Relaxed point defects in Hf2InN (P63/mmc)

Each is one defect in a periodic cell, named by the atoms that it adds and removes. Nearby atoms may have rearranged, and its site needn't be the most stable one. Unless it was free, the lattice is the bulk crystal's, which may come from another functional.

One Hf vacancy (Hf35In18N18), relaxed in r2SCAN:
71
Lattice="-9.6967 0 0 4.8483 -8.3976 0 0 0 14.7992" pbc="T T T"
N -4.848 -2.796 0.005
N -6.462 -0.001 0.005
N -3.235 -0.001 0.005
Hf -1.622 -4.668 1.243
Hf 1.622 -4.668 1.243
Hf 0 -1.86 1.243
Hf -3.237 -7.462 1.255
Hf 0 -7.466 1.255
Hf 3.237 -7.462 1.255
Hf -4.848 -4.671 1.255
Hf -6.463 -1.866 1.255
Hf -3.233 -1.866 1.255
In 0 -3.732 3.649
In -4.848 -6.531 3.73
In -1.629 -6.537 3.717
In 1.629 -6.537 3.717
In -6.453 -3.741 3.717
In -3.244 -3.741 3.717
In -8.082 -0.919 3.717
In -4.848 -0.933 3.707
In -1.614 -0.919 3.717
Hf -1.572 -4.64 6.12
Hf 1.572 -4.64 6.12
Hf 0 -1.917 6.12
Hf 0 -7.461 6.165
Hf -3.274 -7.44 6.229
Hf 3.274 -7.44 6.229
Hf -4.848 -4.714 6.229
Hf -6.467 -1.868 6.165
Hf -3.229 -1.868 6.165
N -1.63 -8.39 7.425
N 1.63 -8.39 7.425
N -3.164 -5.559 7.382
N 0 -5.602 7.414
N 3.164 -5.559 7.382
N -8.078 -2.798 7.414
N -4.848 -2.815 7.425
N -1.619 -2.798 7.414
N 0 -0.079 7.382
Hf -1.646 -6.512 8.628
Hf 1.646 -6.512 8.628
Hf -6.466 -3.768 8.628
Hf -3.231 -3.768 8.628
Hf -8.112 -0.916 8.628
Hf -4.848 -0.933 8.639
Hf -1.584 -0.916 8.628
Hf 0 -3.732 8.651
In -3.255 -7.451 11.046
In 3.255 -7.451 11.046
In -4.848 -4.692 11.046
In 0 -7.466 11.097
In -1.63 -4.673 11.095
In 1.63 -4.673 11.095
In -6.464 -1.866 11.097
In -3.233 -1.866 11.097
In 0 -1.85 11.095
Hf -4.848 -6.531 13.535
Hf 0 -3.732 13.542
Hf -4.848 -0.933 13.537
Hf -1.623 -6.535 13.552
Hf 1.623 -6.535 13.552
Hf -6.458 -3.736 13.552
Hf -3.239 -3.736 13.552
Hf -8.081 -0.925 13.552
Hf -1.616 -0.925 13.552
N -4.848 -8.394 14.793
N -6.461 -5.6 14.793
N -3.235 -5.6 14.793
N 0 -5.598 14.791
N -1.616 -2.799 14.791
N 1.616 -2.799 14.791
